Relaxed surfaces of N2Mg3 (P63/mmc)

Miller indices refer to the conventional cell with roughly a = 3.5 Å, c = 11.7 Å. A slab's termination, or an adsorbate's site, needn't be the most stable one. Unless it was free, the lattice is the bulk crystal's, which may come from another functional.

A (0001) slab (6 Mg and 4 N atoms), relaxed in r2SCAN with the first 4 atoms held:
10
Lattice="3.4581 0 0 -1.7291 2.9948 0 0 0 24.3387" pbc="T T F"
N 0 0 10.18
Mg 0 1.997 11.138
Mg 0 0 13.2
N 0 1.997 13.2
Mg 0 0 6.785
N 1.729 0.998 7.118
Mg 1.729 0.998 9.154
Mg 0 1.997 15.245
N 0 0 16.309
Mg 1.729 0.998 17.202
